Relaxed surfaces of MnPt4 (C2/m)

Miller indices refer to the conventional cell with roughly a = 9.6 Å, b = 5.6 Å, c = 45.4 Å, beta = 94.0°. A slab's termination, or an adsorbate's site, needn't be the most stable one. Unless it was free, the lattice is the bulk crystal's, which may come from another functional.

A (001) slab with H added as an adsorbate (1 H, 16 Mn and 64 Pt atoms, net moment 36.2 μB), relaxed in RPBE with the first 72 atoms held:
81
Lattice="5.6057 0 0 -2.7926 4.8605 0 0 0 57.7513" pbc="T T F"
Pt 2.753 0.027 5.914
Pt 5.529 0.044 5.863
Pt 1.338 2.47 5.908
Pt 4.161 2.46 5.914
Mn 4.173 0.829 8.089
Mn -0.05 3.273 8.129
Pt 1.363 0.842 8.18
Pt 2.761 3.259 8.18
Pt -0.106 1.676 10.364
Mn 2.708 1.677 10.406
Pt -1.475 4.098 10.413
Pt 1.308 4.117 10.364
Pt 2.73 0.045 12.691
Pt 5.529 0.045 12.739
Pt 1.329 2.475 12.716
Pt 4.134 2.471 12.691
Pt 1.343 0.843 15.026
Pt 4.143 0.847 15.018
Mn -0.056 3.277 15.026
Pt 2.751 3.276 15.026
Pt -0.06 1.657 17.344
Pt 2.744 1.656 17.303
Pt -1.457 4.087 17.344
Pt 1.346 4.087 17.344
Pt 2.736 0.032 19.65
Pt 4.148 2.472 19.65
Mn 5.539 0.038 19.653
Pt 1.335 2.472 19.651
Pt 1.339 0.849 21.927
Pt 4.138 0.85 21.927
Mn -0.059 3.279 21.916
Pt 2.744 3.276 21.927
Pt -0.063 1.659 24.201
Mn 2.74 1.659 24.215
Pt -1.459 4.089 24.202
Pt 1.343 4.088 24.201
Pt 2.736 0.038 26.485
Mn 5.539 0.039 26.486
Pt 1.339 2.469 26.485
Pt 4.143 2.469 26.485
Pt 1.335 0.849 28.767
Pt 4.139 0.849 28.766
Mn -0.06 3.279 28.766
Pt 2.742 3.28 28.767
Pt -0.064 1.659 31.05
Mn 2.738 1.659 31.036
Pt -1.461 4.09 31.049
Pt 1.343 4.09 31.05
Pt 2.735 0.042 33.324
Mn 5.538 0.039 33.336
Pt 1.341 2.468 33.325
Pt 4.139 2.468 33.324
Pt 1.33 0.846 35.602
Pt 4.143 0.846 35.601
Mn -0.061 3.279 35.598
Pt 2.742 3.286 35.602
Pt -0.068 1.661 37.907
Pt 2.734 1.662 37.948
Pt -1.463 4.091 37.907
Pt 1.339 4.092 37.907
Pt 2.727 0.042 40.226
Mn 5.534 0.041 40.225
Pt 1.336 2.471 40.233
Pt 4.135 2.475 40.226
Pt 4.149 0.843 42.536
Pt -0.05 3.273 42.512
Pt 1.345 0.847 42.56
Pt 2.749 3.273 42.56
Mn 2.771 1.641 44.845
Pt -1.445 4.08 44.839
Pt -0.022 1.642 44.887
Pt 1.378 4.061 44.887
Pt 2.707 0.056 47.081
Mn 5.519 0.052 47.113
Pt 4.107 2.475 47.067
Mn 1.301 2.492 47.155
Pt 2.704 3.321 49.332
Pt 1.319 0.872 49.375
Pt 4.102 0.859 49.388
Pt -0.069 3.336 49.437
H -0.121 1.761 50.307

A (001) slab with H added as an adsorbate (1 H, 16 Mn and 64 Pt atoms, net moment 36 μB), relaxed in RPBE with the first 72 atoms held:
81
Lattice="5.6057 0 0 -2.7926 4.8605 0 0 0 57.7513" pbc="T T F"
Pt 2.753 0.027 5.914
Pt 5.529 0.044 5.863
Pt 1.338 2.47 5.908
Pt 4.161 2.46 5.914
Mn 4.173 0.829 8.089
Mn -0.05 3.273 8.129
Pt 1.363 0.842 8.18
Pt 2.761 3.259 8.18
Pt -0.106 1.676 10.364
Mn 2.708 1.677 10.406
Pt -1.475 4.098 10.413
Pt 1.308 4.117 10.364
Pt 2.73 0.045 12.691
Pt 5.529 0.045 12.739
Pt 1.329 2.475 12.716
Pt 4.134 2.471 12.691
Pt 1.343 0.843 15.026
Pt 4.143 0.847 15.018
Mn -0.056 3.277 15.026
Pt 2.751 3.276 15.026
Pt -0.06 1.657 17.344
Pt 2.744 1.656 17.303
Pt -1.457 4.087 17.344
Pt 1.346 4.087 17.344
Pt 2.736 0.032 19.65
Pt 4.148 2.472 19.65
Mn 5.539 0.038 19.653
Pt 1.335 2.472 19.651
Pt 1.339 0.849 21.927
Pt 4.138 0.85 21.927
Mn -0.059 3.279 21.916
Pt 2.744 3.276 21.927
Pt -0.063 1.659 24.201
Mn 2.74 1.659 24.215
Pt -1.459 4.089 24.202
Pt 1.343 4.088 24.201
Pt 2.736 0.038 26.485
Mn 5.539 0.039 26.486
Pt 1.339 2.469 26.485
Pt 4.143 2.469 26.485
Pt 1.335 0.849 28.767
Pt 4.139 0.849 28.766
Mn -0.06 3.279 28.766
Pt 2.742 3.28 28.767
Pt -0.064 1.659 31.05
Mn 2.738 1.659 31.036
Pt -1.461 4.09 31.049
Pt 1.343 4.09 31.05
Pt 2.735 0.042 33.324
Mn 5.538 0.039 33.336
Pt 1.341 2.468 33.325
Pt 4.139 2.468 33.324
Pt 1.33 0.846 35.602
Pt 4.143 0.846 35.601
Mn -0.061 3.279 35.598
Pt 2.742 3.286 35.602
Pt -0.068 1.661 37.907
Pt 2.734 1.662 37.948
Pt -1.463 4.091 37.907
Pt 1.339 4.092 37.907
Pt 2.727 0.042 40.226
Mn 5.534 0.041 40.225
Pt 1.336 2.471 40.233
Pt 4.135 2.475 40.226
Pt 4.149 0.843 42.536
Pt -0.05 3.273 42.512
Pt 1.345 0.847 42.56
Pt 2.749 3.273 42.56
Mn 2.771 1.641 44.845
Pt -1.445 4.08 44.839
Pt -0.022 1.642 44.887
Pt 1.378 4.061 44.887
Mn 5.522 0.049 47.122
Pt 2.708 0.063 47.071
Mn 1.301 2.491 47.149
Pt 4.108 2.481 47.071
Pt 1.357 0.869 49.397
Pt 4.129 0.854 49.407
Pt -0.044 3.27 49.38
Pt 2.735 3.251 49.397
H 5.488 0.068 50.281

A (001) slab with H added as an adsorbate (1 H, 16 Mn and 64 Pt atoms, net moment 35.9 μB), relaxed in RPBE with the first 72 atoms held:
81
Lattice="5.6057 0 0 -2.7926 4.8605 0 0 0 57.7513" pbc="T T F"
Pt 2.753 0.027 5.914
Pt 5.529 0.044 5.863
Pt 1.338 2.47 5.908
Pt 4.161 2.46 5.914
Mn 4.173 0.829 8.089
Mn -0.05 3.273 8.129
Pt 1.363 0.842 8.18
Pt 2.761 3.259 8.18
Pt -0.106 1.676 10.364
Mn 2.708 1.677 10.406
Pt -1.475 4.098 10.413
Pt 1.308 4.117 10.364
Pt 2.73 0.045 12.691
Pt 5.529 0.045 12.739
Pt 1.329 2.475 12.716
Pt 4.134 2.471 12.691
Pt 1.343 0.843 15.026
Pt 4.143 0.847 15.018
Mn -0.056 3.277 15.026
Pt 2.751 3.276 15.026
Pt -0.06 1.657 17.344
Pt 2.744 1.656 17.303
Pt -1.457 4.087 17.344
Pt 1.346 4.087 17.344
Pt 2.736 0.032 19.65
Pt 4.148 2.472 19.65
Mn 5.539 0.038 19.653
Pt 1.335 2.472 19.651
Pt 1.339 0.849 21.927
Pt 4.138 0.85 21.927
Mn -0.059 3.279 21.916
Pt 2.744 3.276 21.927
Pt -0.063 1.659 24.201
Mn 2.74 1.659 24.215
Pt -1.459 4.089 24.202
Pt 1.343 4.088 24.201
Pt 2.736 0.038 26.485
Mn 5.539 0.039 26.486
Pt 1.339 2.469 26.485
Pt 4.143 2.469 26.485
Pt 1.335 0.849 28.767
Pt 4.139 0.849 28.766
Mn -0.06 3.279 28.766
Pt 2.742 3.28 28.767
Pt -0.064 1.659 31.05
Mn 2.738 1.659 31.036
Pt -1.461 4.09 31.049
Pt 1.343 4.09 31.05
Pt 2.735 0.042 33.324
Mn 5.538 0.039 33.336
Pt 1.341 2.468 33.325
Pt 4.139 2.468 33.324
Pt 1.33 0.846 35.602
Pt 4.143 0.846 35.601
Mn -0.061 3.279 35.598
Pt 2.742 3.286 35.602
Pt -0.068 1.661 37.907
Pt 2.734 1.662 37.948
Pt -1.463 4.091 37.907
Pt 1.339 4.092 37.907
Pt 2.727 0.042 40.226
Mn 5.534 0.041 40.225
Pt 1.336 2.471 40.233
Pt 4.135 2.475 40.226
Pt 4.149 0.843 42.536
Pt -0.05 3.273 42.512
Pt 1.345 0.847 42.56
Pt 2.749 3.273 42.56
Mn 2.771 1.641 44.845
Pt -1.445 4.08 44.839
Pt -0.022 1.642 44.887
Pt 1.378 4.061 44.887
Mn 5.546 0.035 47.104
Pt 2.741 0.05 47.081
Mn 1.318 2.481 47.149
Pt 4.135 2.459 47.081
Pt 1.306 0.863 49.34
Pt 2.715 3.298 49.34
Pt 4.124 0.858 49.441
Pt -0.06 3.279 49.402
H 4.357 0.723 50.986

A (001) slab (16 Mn and 64 Pt atoms, net moment 36.2 μB), relaxed in RPBE with the first 72 atoms held:
80
Lattice="5.6057 0 0 -2.7926 4.8605 0 0 0 57.7513" pbc="T T F"
Pt 2.753 0.027 5.914
Pt 5.529 0.044 5.863
Pt 1.338 2.47 5.908
Pt 4.161 2.46 5.914
Mn 4.173 0.829 8.089
Mn -0.05 3.273 8.129
Pt 1.363 0.842 8.18
Pt 2.761 3.259 8.18
Pt -0.106 1.676 10.364
Mn 2.708 1.677 10.406
Pt -1.475 4.098 10.413
Pt 1.308 4.117 10.364
Pt 2.73 0.045 12.691
Pt 5.529 0.045 12.739
Pt 1.329 2.475 12.716
Pt 4.134 2.471 12.691
Pt 1.343 0.843 15.026
Pt 4.143 0.847 15.018
Mn -0.056 3.277 15.026
Pt 2.751 3.276 15.026
Pt -0.06 1.657 17.344
Pt 2.744 1.656 17.303
Pt -1.457 4.087 17.344
Pt 1.346 4.087 17.344
Pt 2.736 0.032 19.65
Pt 4.148 2.472 19.65
Mn 5.539 0.038 19.653
Pt 1.335 2.472 19.651
Pt 1.339 0.849 21.927
Pt 4.138 0.85 21.927
Mn -0.059 3.279 21.916
Pt 2.744 3.276 21.927
Pt -0.063 1.659 24.201
Mn 2.74 1.659 24.215
Pt -1.459 4.089 24.202
Pt 1.343 4.088 24.201
Pt 2.736 0.038 26.485
Mn 5.539 0.039 26.486
Pt 1.339 2.469 26.485
Pt 4.143 2.469 26.485
Pt 1.335 0.849 28.767
Pt 4.139 0.849 28.766
Mn -0.06 3.279 28.766
Pt 2.742 3.28 28.767
Pt -0.064 1.659 31.05
Mn 2.738 1.659 31.036
Pt -1.461 4.09 31.049
Pt 1.343 4.09 31.05
Pt 2.735 0.042 33.324
Mn 5.538 0.039 33.336
Pt 1.341 2.468 33.325
Pt 4.139 2.468 33.324
Pt 1.33 0.846 35.602
Pt 4.143 0.846 35.601
Mn -0.061 3.279 35.598
Pt 2.742 3.286 35.602
Pt -0.068 1.661 37.907
Pt 2.734 1.662 37.948
Pt -1.463 4.091 37.907
Pt 1.339 4.092 37.907
Pt 2.727 0.042 40.226
Mn 5.534 0.041 40.225
Pt 1.336 2.471 40.233
Pt 4.135 2.475 40.226
Pt 4.149 0.843 42.536
Pt -0.05 3.273 42.512
Pt 1.345 0.847 42.56
Pt 2.749 3.273 42.56
Mn 2.771 1.641 44.845
Pt -1.445 4.08 44.839
Pt -0.022 1.642 44.887
Pt 1.378 4.061 44.887
Mn 5.525 0.046 47.112
Pt 2.714 0.061 47.065
Pt 4.113 2.477 47.066
Mn 1.305 2.488 47.151
Pt 1.315 0.858 49.347
Pt 2.723 3.289 49.347
Pt 4.143 0.844 49.353
Pt -0.048 3.271 49.394
